Relaxed surfaces of Cs2ZrTe3O12 (R-3m)

Miller indices refer to the conventional cell with roughly a = 7.3 Å, c = 18.3 Å. A slab's termination, or an adsorbate's site, needn't be the most stable one. Unless it was free, the lattice is the bulk crystal's, which may come from another functional.

A (01-12) slab (4 Cs, 24 O, 6 Te and 2 Zr atoms), relaxed in r2SCAN:
36
Lattice="7.2575 0 0 0 7.399 0 0 0 26.7404" pbc="T T F"
O 0.467 1.799 7.748
Te 2.198 2.045 8.14
O 2.128 3.559 9.283
O 2.206 0.675 9.548
Cs 7.218 5.972 9.452
O 5.012 1.148 9.741
O 4.825 2.56 9.673
O 3.831 5.964 10.124
Zr 3.614 3.878 10.756
Te 3.582 0.278 10.895
O 3.321 2.001 11.662
Cs 0.012 2.124 11.959
O 2.118 4.447 12.035
O 2.119 7.133 12.042
O 5.064 4.439 12.127
O 4.978 7.283 12.219
O 7.198 5.828 12.668
Te 1.763 5.736 13.346
Te 5.392 5.783 13.394
O 3.569 5.691 14.072
O 1.35 4.236 14.522
O 1.435 7.08 14.614
O 5.747 4.386 14.699
O 5.746 7.072 14.706
Cs 3.641 1.996 14.781
O 6.95 2.118 15.079
Te 7.211 3.842 15.845
Zr 7.243 0.242 15.985
O 0.202 5.554 16.617
O 1.383 2.972 17
O 1.196 1.559 17.068
O 5.835 3.445 17.192
Cs 3.589 5.547 17.289
O 5.757 0.561 17.457
Te 5.827 2.075 18.6
O 4.096 2.321 18.992

A (11-26) slab (10 Cs, 60 O, 15 Te and 5 Zr atoms), relaxed in r2SCAN with the first 33 atoms held:
90
Lattice="10.3642 0 0 -5.0821 11.4972 0 0 0 27.943" pbc="T T F"
O -3.684 10.282 11.925
O -1.157 9.548 12.113
Te 2.641 2.313 12.155
O 1.357 6.575 12.197
Te 0.1 8.061 12.155
O 3.884 5.841 12.385
O 3.348 0.583 12.703
Cs 6.536 0.599 12.75
O 9.728 0.636 12.859
O -1.157 6.857 13.027
O 3.884 3.091 13.319
Zr 5.282 4.625 13.322
O 6.68 6.16 13.325
Te -2.441 10.374 13.322
O 1.357 2.394 13.617
O 0.836 8.615 13.786
O -3.148 8.668 13.941
Cs 4.028 8.652 13.895
O 6.68 3.41 14.259
O -1.157 2.676 14.447
Te 0.1 1.19 14.489
Te -2.441 6.938 14.489
O -3.725 11.2 14.531
O -1.198 10.466 14.72
O -1.735 5.208 15.038
Cs 1.454 5.224 15.084
O 4.646 5.261 15.193
O 4.125 11.482 15.362
Te 7.923 3.502 15.657
O -1.198 7.716 15.654
Zr 0.2 9.251 15.657
O 1.598 10.785 15.659
O 6.64 7.019 15.952
O -0.969 6.885 7.598
O 5.244 2.055 8.53
Cs 6.402 7.193 8.477
O 1.68 8.666 8.474
O 4.256 9.671 8.681
Te 7.515 1.266 8.845
Zr 0.332 7.139 8.802
O 6.556 4.439 8.934
Cs -1.394 11.113 9.285
O 5.445 10.057 9.379
O 1.788 11.061 9.435
O 1.399 5.572 9.579
O 9.226 1.118 9.681
O 3.956 4.835 9.747
Te 5.382 3.401 9.856
Te 2.703 9.324 9.914
O 6.953 2.154 10.399
O 3.321 7.511 10.374
O -0.689 7.532 10.517
O 3.98 2.231 10.763
Te 2.701 5.7 10.937
Zr 5.268 11.464 10.947
O 1.412 1.474 11.011
Cs -1.272 4.2 11.246
O 1.251 9.269 11.211
O 3.645 10.184 11.298
O 5.9 4.033 11.562
O 1.925 4.052 11.675
Cs 4.113 1.781 15.922
O 0.839 1.761 16.139
O 7.271 1.779 16.349
Te 7.977 0.057 16.823
Te 5.35 5.799 16.837
O 4.016 7.284 16.752
O 6.652 4.265 16.889
O 1.46 8.143 16.856
O -1.132 3.628 17.046
Cs -3.887 9.647 17.341
O 3.451 9.867 17.511
O 3.949 4.527 17.638
O -0.686 10.014 17.573
Zr 0.197 2.43 17.89
O 9.251 0.883 18.025
Te 2.857 7.998 18.105
O 2.289 2.632 18.193
O 6.627 0.25 18.353
Cs -1.271 6.443 18.411
O 1.984 6.245 18.518
O 5.999 6.241 18.471
Te 2.484 4.407 18.909
Te 0.388 10.425 19.008
O 0.58 4.164 19.083
O 1.338 8.918 19.448
O 3.926 8.113 19.522
Cs 6.02 3.39 19.831
O -0.503 11.199 20.336
O 3.285 4.269 20.497

A (12-35) slab (12 Cs, 72 O, 18 Te and 6 Zr atoms), relaxed in r2SCAN with the first 41 atoms held:
108
Lattice="7.399 0 0 3.5594 18.8688 0 0 0 28.2325" pbc="T T F"
O 5.498 14.863 12.057
O 6.855 17.154 12.073
Te 5.479 12.924 12.239
O 4.093 17.093 12.175
O 6.865 8.755 12.303
O 4.104 8.693 12.405
O 5.461 10.985 12.421
O 1.958 7.168 12.573
O 3.295 1.018 12.853
O 0.534 1.016 12.972
Cs 9.202 10.826 12.978
Te 3.699 6.979 13.235
Zr 7.399 6.979 13.235
Te 5.479 16.413 13.235
Cs 5.596 3.132 13.492
O 6.865 12.941 13.498
O 4.104 12.939 13.618
O 5.441 6.79 13.898
O 1.938 2.972 14.05
O 3.295 5.264 14.065
Te 1.92 1.034 14.231
O 7.933 5.202 14.167
O 6.865 15.734 14.296
O 4.104 15.672 14.398
O 5.461 17.964 14.413
O 9.357 14.146 14.565
O 3.295 7.997 14.845
O 7.933 7.995 14.965
Cs 9.202 17.804 14.971
Te 1.92 4.523 15.228
Te 3.699 13.957 15.228
Zr 7.399 13.957 15.228
O 3.306 1.051 15.491
Cs 5.596 10.11 15.485
O 0.544 1.049 15.61
O 5.441 13.768 15.89
O 1.938 9.951 16.042
O 3.295 12.243 16.058
Te 1.92 8.012 16.224
O 7.933 12.181 16.16
O 3.306 3.843 16.288
O 8.872 16.458 7.586
O 5.498 2.336 7.859
Cs 5.595 15.565 7.871
Te 8.905 18.141 8.207
O 3.476 13.661 8.344
O 5.6 11.642 8.396
O 7.61 13.489 8.389
O 4.151 5.839 8.975
Zr 3.657 12.051 9.133
O 9.033 11.317 9.24
Te 7.236 11.946 9.243
O 6.611 4.564 9.268
O 10.406 18.065 9.38
Cs 1.966 8.002 9.485
Te 5.652 2.826 9.566
O 7.629 17.742 9.651
O 5.667 7.789 10.053
O 4.21 1.56 10.165
O 4.104 10.048 10.161
O 6.985 10.204 10.161
Te 5.402 5.83 10.277
O 7.003 1.985 10.493
Cs 9.229 15.136 10.548
O 1.96 0.243 10.603
O 4.822 3.933 10.848
Cs 1.878 3.866 10.871
O 6.927 12.852 10.92
O 4.112 12.87 10.968
Te 5.506 9.411 11.17
Zr 3.593 18.853 11.189
Te 7.267 18.863 11.203
O 6.791 5.873 11.587
O 4.024 6.053 11.642
O 9.017 18.707 11.873
O 7.942 3.814 16.441
O 1.954 6.107 16.474
O 5.771 2.238 16.561
Cs 5.626 5.83 16.606
O 3.369 14.812 16.905
O 7.953 14.96 17.014
Zr 3.827 2.019 17.221
Te 7.519 2.032 17.236
Te 9.319 11.603 17.231
Cs 5.537 17.12 17.301
O 3.371 8.081 17.545
O 7.984 7.981 17.695
O 9.913 16.996 17.678
O 1.88 2.007 17.957
O 4.268 0.12 18.09
O 7.137 0.435 18.184
O 3.451 10.899 18.222
Te 9.375 15.158 18.231
O 8.014 10.658 18.493
O 9.235 13.039 18.465
O 5.754 3.835 18.788
O 6.928 3.039 18.938
Cs 5.552 13.404 18.896
O 4.564 3.055 18.96
Zr 3.898 9.231 19.019
Te 9.197 18.141 19.029
O 5.895 9.396 19.238
Te 7.78 8.931 19.326
O 8.16 16.329 19.284
Cs 1.88 4.888 19.374
O 3.185 15.047 19.58
O 2.196 9.06 20.027
O 7.42 7.548 20.417

A (10-11) slab (8 Cs, 48 O, 12 Te and 4 Zr atoms), relaxed in r2SCAN with the first 30 atoms held:
72
Lattice="7.399 0 0 -0.2802 12.6495 0 0 0 28.3598" pbc="T T F"
Te 1.92 1.002 12.242
Zr 0 4.164 12.242
Te 3.699 4.164 12.242
Te 5.479 7.326 12.242
Te -0.14 10.489 12.242
Zr 3.559 10.489 12.242
O 0.534 2.197 12.638
O 1.958 4.728 12.638
O 4.093 8.522 12.638
O 5.517 11.053 12.638
O 3.295 2.309 12.678
O 6.855 8.634 12.678
O 1.938 0.54 14.134
O 4.104 4.388 14.134
O 5.498 6.865 14.134
O 0.264 10.713 14.134
O 6.865 4.464 14.226
O 3.026 10.789 14.226
Cs 5.596 1.015 14.467
Cs 1.757 7.339 14.467
Te 5.479 5.244 15.214
Te 1.64 11.569 15.214
Cs 1.803 3.149 15.962
Cs 5.362 9.474 15.962
O 4.093 6.024 16.203
O 0.254 12.349 16.203
O 5.461 3.624 16.295
O 6.855 6.101 16.295
O 1.621 9.949 16.295
O 3.015 12.426 16.295
O 5.471 8.478 7.896
O 2.075 5.047 8.228
O 5.53 11.259 8.42
Cs 5.4 5.585 8.563
Cs 1.61 11.679 8.759
Te 1.875 3.47 9.14
Te 5.4 9.649 9.271
O 0.377 3.967 10.175
Cs 1.762 7.356 10.195
O 3.806 10.045 10.174
Cs 5.627 1.053 10.268
O 3.353 3.926 10.338
O 6.952 10.133 10.342
O 1.896 1.465 10.419
O 5.471 7.885 10.39
O 4.106 6.013 11.789
O 0.252 12.309 11.798
O 5.447 3.6 11.873
O 6.871 6.132 11.854
O 1.606 9.928 11.877
O 3.059 12.433 11.904
O 4.146 1.874 17.538
O 1.693 5.764 17.479
O 5.213 12.063 17.623
O 0.326 8.184 17.826
O 3.052 8.255 17.994
Te 5.454 3.149 18.114
Te 1.684 9.516 18.115
Zr -0.258 12.538 18.141
Te -0.038 6.226 18.169
Te 3.765 0.026 18.262
Zr 3.538 6.227 18.318
O 6.751 1.843 18.352
O 1.916 0.49 18.471
O 6.951 4.323 18.498
O 3.043 10.731 18.631
O 5.613 6.715 18.67
O 0.291 10.622 18.722
O 4.159 4.238 18.848
O 4.384 0.413 19.9
O 2.251 6.31 19.874
O 0.866 6.42 19.977

A (12-38) slab (14 Cs, 84 O, 21 Te and 7 Zr atoms), relaxed in r2SCAN with the first 48 atoms held:
126
Lattice="10.3642 0 0 0.2 16.2908 0 0 0 27.7005" pbc="T T F"
O 6.88 3.323 12.092
O 4.325 11.414 12.054
O 1.036 5.819 12.196
Zr 5.482 1.804 12.309
Cs 4.228 5.871 12.298
O 7.417 5.894 12.342
Te 5.582 9.949 12.309
O 3.748 14.005 12.275
Cs 6.936 14.027 12.319
O 10.128 14.08 12.422
O 4.084 0.285 12.526
O 6.84 8.484 12.563
O 9.366 7.785 12.855
O 1.757 15.928 12.921
Te 8.123 4.26 13.133
Te 3.041 12.405 13.133
O 4.325 8.882 13.345
O 6.88 0.735 13.41
O 9.407 0.036 13.702
O 1.798 8.235 13.739
O 6.318 10.731 13.843
O 8.83 2.626 13.923
Cs 9.51 10.783 13.946
Cs 1.654 2.649 13.967
Zr 0.4 6.716 13.956
O 2.335 10.806 13.99
Te 0.5 14.861 13.956
O 4.846 2.701 14.069
O 9.366 5.197 14.173
O 1.757 13.396 14.211
O 4.284 12.697 14.502
O 6.84 4.55 14.568
Te 8.123 1.027 14.78
Te 3.041 9.172 14.78
O 9.607 13.794 14.992
O 1.798 5.647 15.058
O 4.325 4.948 15.349
O 7.08 13.147 15.387
O 1.236 15.643 15.491
Te 5.582 3.483 15.604
O 3.748 7.538 15.57
Cs 6.936 7.561 15.614
Zr 5.682 11.628 15.604
Cs 4.428 15.696 15.593
O 7.617 15.718 15.637
O 10.128 7.613 15.717
O 4.284 10.109 15.821
O 6.84 2.018 15.858
O 8.867 11.286 8.19
Te 8.125 13.488 8.181
Te 2.826 5.444 8.267
O 2.101 3.421 8.35
O 4.055 7.078 8.422
O 6.932 14.978 8.589
O 4.21 1.83 8.831
O 6.622 9.78 8.763
Te 5.402 0.187 8.995
O 9.986 4.305 9.135
O 1.283 12.043 9.14
Cs 4.009 12.475 9.116
Cs 7.117 4.112 9.208
Zr 5.484 8.217 9.231
O 9.42 14.147 9.32
O 7.023 12.512 9.411
O 4.004 4.577 9.469
O 1.683 6.137 9.62
Te 7.988 10.792 9.761
Te 2.975 2.778 9.91
O 4.422 15.366 10.02
O 6.78 7.101 10.142
O 9.388 6.548 10.397
O 1.828 14.738 10.391
O 6.287 0.911 10.479
O 2.217 1.063 10.546
O 8.691 9.074 10.452
Zr 0.472 13.021 10.482
Te 0.294 5.026 10.646
Cs 9.509 0.801 10.726
Cs 1.424 9.232 10.687
O 4.729 9.078 10.802
O 9.24 11.64 10.88
O 1.628 3.617 11.003
O 6.763 10.945 11.259
O 4.11 2.927 11.376
Te 8.144 7.49 11.484
Te 3.02 15.653 11.463
O 9.383 3.967 11.695
O 1.82 12.082 11.786
O 9.339 1.341 16.172
O 1.747 9.443 16.169
Te 3.023 5.99 16.445
Te 8.365 14.075 16.421
O 4.348 2.34 16.643
O 1.697 1.86 16.656
O 6.974 10.747 16.844
O 9.549 9.908 16.914
Zr 0.385 0.298 17.181
O 6.285 4.166 17.217
Te 0.446 8.408 17.305
O 8.888 12.542 17.369
O 4.791 12.647 17.379
O 2.604 4.375 17.55
O 1.765 6.897 17.525
O 9.563 15.113 17.475
Cs 1.501 12.22 17.698
O 4.357 6.35 17.773
O 6.953 14.51 17.846
Te 2.892 2.502 17.92
O 2.433 15.986 18.125
Te 8.323 10.663 18.206
O 9.599 7.493 18.354
O 3.238 0.556 18.51
Cs 9.302 4.756 18.666
O 1.304 9.306 18.683
Te 5.861 13.271 18.742
Zr 5.128 4.751 18.802
Cs 6.643 1.049 18.892
O 0.342 1.584 18.902
Cs 4.42 9.151 18.887
O 7.484 9.19 18.901
O 1.349 2.443 19.294
O 4.107 2.975 19.287
O 6.829 11.87 19.399
O 9.524 11.157 19.474
O 4.989 14.269 19.928
O 6.42 5.107 19.976

A (10-17) slab (10 Cs, 60 O, 15 Te and 5 Zr atoms), relaxed in r2SCAN with the first 32 atoms held:
90
Lattice="7.2575 0 0 -3.6288 15.8828 0 0 0 28.4459" pbc="T T F"
O 3.629 9.994 12.071
O 0 7.473 12.583
O 2.177 1.504 12.751
O 5.081 1.504 12.751
Cs 3.629 6.904 12.862
O -2.208 12.266 13.016
O 2.208 12.266 13.016
Te 3.629 13.591 13.15
O -2.208 14.916 13.283
O 2.208 14.916 13.283
Cs 0 4.396 13.438
O -1.452 9.796 13.548
O 1.452 9.796 13.548
O 3.629 3.827 13.717
O 0 1.306 14.228
Te 1.814 0.61 14.357
Te 5.443 0.61 14.357
Zr 0 8.552 14.357
O 0 15.797 14.485
O 3.629 13.277 14.996
O -1.452 7.308 15.165
O 1.452 7.308 15.165
Cs 0 12.708 15.275
O 2.208 2.187 15.43
O 5.05 2.187 15.43
Te 3.629 3.512 15.563
O 2.208 4.837 15.697
O 5.05 4.837 15.697
Cs 3.629 10.199 15.851
O -2.177 15.599 15.962
O 2.177 15.599 15.962
O 0 9.63 16.13
O 3.302 13.339 7.737
O 5.089 3.782 8.285
Te 3.371 1.719 8.37
O 2.081 3.14 8.444
O 2.246 0.305 8.62
O 2.965 14.423 8.566
Cs 3.592 8.604 8.783
O 0.239 7.915 8.895
Te 1.76 4.881 9.536
O 3.638 5.706 9.472
Te 5.357 4.857 9.725
Zr 3.572 12.762 9.68
O -0.097 4.245 9.89
O 4.001 1.719 10.163
Cs -0.069 1.166 10.33
O -2.165 11.634 10.316
O 2.143 11.602 10.307
O -1.495 6.575 10.46
Te 0.074 7.781 10.695
O 1.421 6.375 10.82
O -1.378 9.156 10.846
O 1.489 9.132 10.91
O 2.195 3.877 11.044
Cs -0.031 14.518 11.129
O 3.616 13.969 11.286
O 5.019 4.133 11.38
O 0.009 11.418 11.839
Zr 3.614 2.712 11.95
Te -1.791 10.683 11.942
Te 1.804 10.686 11.967
O 3.674 7.049 16.726
O 0.035 5.67 16.841
Te 1.824 6.424 16.76
Te 5.508 6.41 16.777
Zr 3.599 14.516 16.987
O 3.618 3.135 17.42
Cs -0.016 2.563 17.567
O -2.182 13.125 17.554
O 1.535 8.009 17.782
O 1.261 10.897 17.8
O -1.304 7.895 17.906
Te 0.079 9.342 17.999
O 2.076 13.465 18.03
O -1.505 10.449 18.196
O 5.171 5.435 18.399
O 2.138 5.491 18.41
O -3.346 15.74 18.391
Cs -0.207 15.792 18.458
O 3.545 11.223 18.761
Zr 3.639 4.364 19.022
Te -1.987 12.088 19.074
Te 1.766 12.072 19.228
O -0.197 12.689 19.281
O 0.381 9.278 19.787
Cs 3.617 8.495 19.992
O 3.626 2.647 20.18
O -2.513 12.553 20.73
O 3.644 3.811 20.983

A (10-14) slab (6 Cs, 36 O, 9 Te and 3 Zr atoms), relaxed in r2SCAN with the first 18 atoms held:
54
Lattice="7.2575 0 0 0 10.3642 0 0 0 26.2484" pbc="T T F"
O 3.629 4.446 11.888
Cs 3.629 1.254 12.003
Cs 0 3.828 12.027
O 0 7.017 11.978
Te 1.814 7.723 12.015
Te 5.443 7.723 12.015
O 0 0.636 12.142
O 3.629 8.43 12.053
O 2.177 6.48 13.368
O 5.081 6.48 13.368
O 1.421 9.007 13.426
O 5.836 9.007 13.426
Zr 3.629 5.082 13.864
Te 0 10.264 13.864
O 1.421 1.157 14.303
O 5.836 1.157 14.303
O 2.177 3.684 14.36
O 5.081 3.684 14.36
O 3.629 2.08 7.823
O 0 3.461 8.109
O 0 9.433 8.218
Te 1.83 2.716 8.345
Te 5.427 2.716 8.345
O 3.629 5.64 8.394
Cs 0 6.602 8.47
Cs 3.629 8.958 8.486
O 1.491 1.308 9.469
O 5.766 1.308 9.469
O 2.222 3.8 9.844
O 5.035 3.8 9.844
Zr 0 10.192 9.902
Te 3.629 5.188 10.163
O 2.204 6.431 10.59
O 5.054 6.431 10.59
O 1.499 8.935 10.645
O 5.759 8.935 10.645
O 3.629 1.68 15.579
Cs 3.629 8.917 15.623
O 0 9.467 15.624
Te 1.846 2.44 15.722
Te 5.412 2.44 15.722
O 0 3.072 15.786
O 3.629 5.856 15.788
Cs 0 6.085 16.432
O 1.512 1.134 17.076
O 5.745 1.134 17.076
O 2.267 3.684 17.114
O 4.99 3.684 17.114
Zr 0 10.284 17.409
Te 3.629 5.101 17.492
O 2.259 5.956 18.326
O 4.998 5.956 18.326
O 0.684 8.929 18.878
O 6.574 8.929 18.878

A (12-32) slab (10 Cs, 60 O, 15 Te and 5 Zr atoms), relaxed in r2SCAN with the first 36 atoms held:
90
Lattice="10.3642 0 0 4.882 11.6727 0 0 0 29.0736" pbc="T T F"
O 1.157 1.234 12.361
Cs 3.628 6.542 12.602
O 6.817 6.495 12.587
O 10.8 6.652 12.638
O 6.48 0.11 12.789
O 3.684 1.054 13.097
Te 2.441 2.452 13.173
O 11.562 3.851 13.25
Te 10.064 8.288 13.173
O 8.766 4.794 13.558
O 9.328 9.925 13.709
Cs 6.136 10.035 13.744
O 13.312 10.082 13.76
O 3.725 3.671 13.986
Zr 5.082 0.131 14.323
O 6.239 4.504 14.258
Te 7.523 5.967 14.323
O 8.807 7.43 14.388
O 11.322 8.263 14.66
O 1.735 1.852 14.886
Cs 8.91 1.899 14.901
O 5.718 2.009 14.937
O 6.28 7.14 15.088
O 3.484 8.083 15.396
Te 4.982 3.646 15.473
Te 12.605 9.482 15.473
O 11.362 10.88 15.549
O 3.684 0.151 15.857
O 4.246 5.282 16.008
Cs 11.418 5.392 16.044
O 8.23 5.439 16.059
O 13.889 10.7 16.285
Te 2.441 1.324 16.622
Zr 4.882 7.16 16.622
O 6.039 11.534 16.558
O 3.725 2.787 16.687
O 5.393 8.327 8.21
Te 4.87 6.488 8.627
Cs 11.06 7.75 9.17
O 13.131 10.269 9.241
O 8.197 7.924 9.259
O 0.886 2.077 9.587
O 4.015 4.709 9.594
Te 2.442 3.68 9.703
O 3.615 7.357 9.709
Zr 4.602 9.338 9.798
O 6.209 6.018 9.93
O 12.223 10.97 10.102
O 5.316 11.26 10.25
Cs 8.472 10.963 10.373
O 11.622 4.906 10.457
Te 7.516 7.228 10.791
Te 10.291 1.263 10.945
O 8.715 5.722 10.854
O 6.151 8.561 11.006
O 3.106 2.924 11.367
O 9.429 2.881 11.372
Cs 6.341 3.277 11.477
O 13.931 9.357 11.538
O 8.771 8.368 11.776
O 11.288 9.153 11.939
Zr 10.098 4.815 11.972
Te 12.609 10.571 12.045
O 8.958 0.448 12.062
O 6.157 3.632 16.995
O 11.775 8.809 17.202
O 5.273 9.004 17.329
O 1.176 2.498 17.36
O 8.718 3.269 17.371
Cs 8.434 8.899 17.378
Te 7.595 4.734 17.733
Te 4.799 10.796 17.842
O 6.369 6.191 17.913
O 9.425 0.732 18.277
O 3.379 6.993 18.261
O 3.12 0.764 18.355
Cs 6.346 0.969 18.602
O 9.169 5.685 18.588
Zr 10.042 2.686 18.847
O 10.263 4.786 18.831
Te 12.699 8.404 18.786
O 13.646 9.947 19.092
O 5.933 10.75 19.272
O 7.176 3.871 19.517
Cs 4.002 4.332 19.659
O 8.26 3.024 19.912
O 11.488 8.064 20.033
Te 2.506 0.748 20.246
O 1.176 2.097 20.165
O 3.964 1.731 20.73

A (13-41) slab (12 Cs, 72 O, 18 Te and 6 Zr atoms), relaxed in r2SCAN with the first 45 atoms held:
108
Lattice="12.6526 0 0 2.4092 12.669 0 0 0 28.0651" pbc="T T F"
O 13.337 4.978 11.891
O 8.386 3.514 12.009
Cs 9.708 9.229 12.079
O 3.666 0.753 12.236
Te 9.612 4.899 12.297
O 2.906 9.046 12.358
Cs 9.517 0.569 12.516
O 10.838 6.285 12.586
O 5.887 4.821 12.703
O 6.096 1.87 12.934
O 4.645 7.13 12.989
O 13.113 10.325 13.038
Te 5.286 0.198 13.165
Te 6.49 6.532 13.165
Zr 12.816 6.532 13.165
O 12.52 2.74 13.292
O 8.335 5.935 13.341
O 6.884 11.195 13.396
O 7.093 8.244 13.627
O 2.142 6.78 13.744
Cs 3.463 12.495 13.814
O 10.074 4.019 13.972
Te 3.368 8.165 14.033
O 9.314 12.312 14.093
Cs 3.273 3.836 14.251
O 4.594 9.551 14.321
O 12.296 8.087 14.438
O 12.504 5.136 14.669
O 11.053 10.396 14.724
O 4.46 0.922 14.773
Te 11.694 3.464 14.9
Zr 6.572 9.799 14.9
Te 12.898 9.799 14.9
O 6.275 6.006 15.027
O 10.883 1.792 15.131
O 2.091 9.201 15.076
O 13.501 11.51 15.362
Cs 7.462 3.093 15.55
O 8.55 10.046 15.479
O 3.83 7.285 15.707
O 0.661 2.909 15.829
Te 9.776 11.432 15.768
Cs 9.681 7.102 15.986
O 8.593 0.148 16.057
O 6.051 11.353 16.174
O 2.467 11.274 7.552
O 14.422 12.39 7.882
O 7.592 7.232 8.388
O 3.058 10.757 8.596
Cs 12.095 6.356 9.201
O 4.242 0.892 9.375
O 13.084 3.578 9.604
Te 6.553 0.005 9.681
O 6.538 4.638 9.709
Te 7.468 6.186 9.816
O 2.085 8.945 9.812
O 10.514 11.785 9.88
O 1.734 0.442 10.127
Zr 14.802 12.483 10.074
O 7.046 1.766 10.176
O 13.159 11.135 10.449
O 9.162 5.905 10.528
Te 3.14 1.617 10.638
Cs 3.178 6.048 10.567
O 4.342 3.106 10.91
Cs 5.395 10.177 10.859
O 11.955 1.493 11.043
O 10.854 3.956 11.189
O 6.669 7.157 11.197
Zr 6.35 3.178 11.433
Te 12.71 3.257 11.357
Te 14.037 9.708 11.378
O 2.738 11.203 11.42
O 8.378 12.147 11.495
O 13.007 8.072 11.611
O 1.895 2.588 11.728
O 6.386 8.369 16.348
O 2.371 0.931 16.509
Te 4.278 0.431 16.603
O 10.986 4.223 16.576
Zr 10.519 0.36 16.705
O 12.675 9.202 16.741
O 4.842 2.196 16.792
Te 5.392 6.782 16.767
O 8.468 12.46 16.818
O 4.635 5.017 16.904
O 12.597 0.591 17.246
Te 1.097 2.055 17.437
O 10.257 10.565 17.369
Cs 3.354 10.29 17.734
O 6.999 6.185 17.759
Cs 1.704 6.531 17.801
O 9.896 1.974 17.893
O 2.461 3.257 17.937
O 4.588 7.527 18.218
O 12.868 11.671 18.211
Zr 4.514 3.486 18.319
O 8.992 4.69 18.271
O 6.678 3.314 18.379
Te 10.555 3.632 18.385
Te 12.174 9.941 18.49
O 4.022 0.292 18.637
O 12.629 2.873 18.663
Cs 7.646 9.866 18.69
Te 7.065 4.923 19.238
O 13.656 9.145 19.224
O 4.278 1.495 19.271
O 5.15 4.836 19.7

A (13-41) slab (12 Cs, 72 O, 18 Te and 6 Zr atoms), relaxed in r2SCAN with the first 45 atoms held:
108
Lattice="12.6526 0 0 2.4092 12.669 0 0 0 28.0651" pbc="T T F"
O 13.337 4.978 11.891
O 8.386 3.514 12.009
Cs 9.708 9.229 12.079
O 3.666 0.753 12.236
Te 9.612 4.899 12.297
O 2.906 9.046 12.358
Cs 9.517 0.569 12.516
O 10.838 6.285 12.586
O 5.887 4.821 12.703
O 6.096 1.87 12.934
O 4.645 7.13 12.989
O 13.113 10.325 13.038
Te 5.286 0.198 13.165
Te 6.49 6.532 13.165
Zr 12.816 6.532 13.165
O 12.52 2.74 13.292
O 8.335 5.935 13.341
O 6.884 11.195 13.396
O 7.093 8.244 13.627
O 2.142 6.78 13.744
Cs 3.463 12.495 13.814
O 10.074 4.019 13.972
Te 3.368 8.165 14.033
O 9.314 12.312 14.093
Cs 3.273 3.836 14.251
O 4.594 9.551 14.321
O 12.296 8.087 14.438
O 12.504 5.136 14.669
O 11.053 10.396 14.724
O 4.46 0.922 14.773
Te 11.694 3.464 14.9
Zr 6.572 9.799 14.9
Te 12.898 9.799 14.9
O 6.275 6.006 15.027
O 10.883 1.792 15.131
O 2.091 9.201 15.076
O 13.501 11.51 15.362
Cs 7.462 3.093 15.55
O 8.55 10.046 15.479
O 3.83 7.285 15.707
O 0.661 2.909 15.829
Te 9.776 11.432 15.768
Cs 9.681 7.102 15.986
O 8.593 0.148 16.057
O 6.051 11.353 16.174
O 2.463 11.388 7.511
O 14.394 12.477 7.874
O 7.589 7.233 8.39
O 3.058 10.852 8.55
Cs 12.109 6.374 9.197
O 4.245 0.889 9.382
O 13.085 3.582 9.603
Te 6.551 0.004 9.681
O 6.54 4.638 9.71
Te 7.468 6.187 9.818
O 2.079 8.927 9.817
O 10.511 11.782 9.881
O 1.733 0.448 10.13
Zr 14.795 12.483 10.069
O 7.047 1.765 10.177
O 13.156 11.133 10.447
O 9.162 5.908 10.528
Te 3.137 1.618 10.639
Cs 3.175 6.06 10.559
Cs 5.381 10.18 10.823
O 4.343 3.107 10.91
O 11.957 1.495 11.046
O 10.853 3.956 11.19
O 6.668 7.157 11.2
Zr 6.35 3.177 11.43
Te 12.71 3.258 11.354
Te 14.036 9.698 11.369
O 2.738 11.198 11.41
O 8.381 12.147 11.498
O 12.996 8.068 11.626
O 1.897 2.592 11.731
O 6.385 8.369 16.351
O 2.372 0.928 16.517
Te 4.279 0.43 16.601
O 10.987 4.222 16.579
Zr 10.522 0.363 16.698
O 12.673 9.203 16.744
O 4.843 2.194 16.796
Te 5.393 6.779 16.762
O 8.469 12.458 16.82
O 4.634 5.016 16.903
O 12.596 0.592 17.246
Te 1.096 2.056 17.437
O 10.255 10.56 17.373
Cs 3.347 10.287 17.726
O 6.997 6.184 17.76
Cs 1.684 6.525 17.76
O 9.895 1.973 17.893
O 2.46 3.26 17.935
O 4.586 7.523 18.215
O 12.867 11.673 18.21
Zr 4.512 3.488 18.318
O 8.99 4.688 18.272
O 6.676 3.313 18.381
Te 10.553 3.63 18.386
Te 12.165 9.949 18.484
O 4.029 0.289 18.639
O 12.63 2.872 18.665
Cs 7.636 9.858 18.688
Te 7.064 4.922 19.238
O 13.64 9.144 19.228
O 4.267 1.494 19.272
O 5.148 4.837 19.698
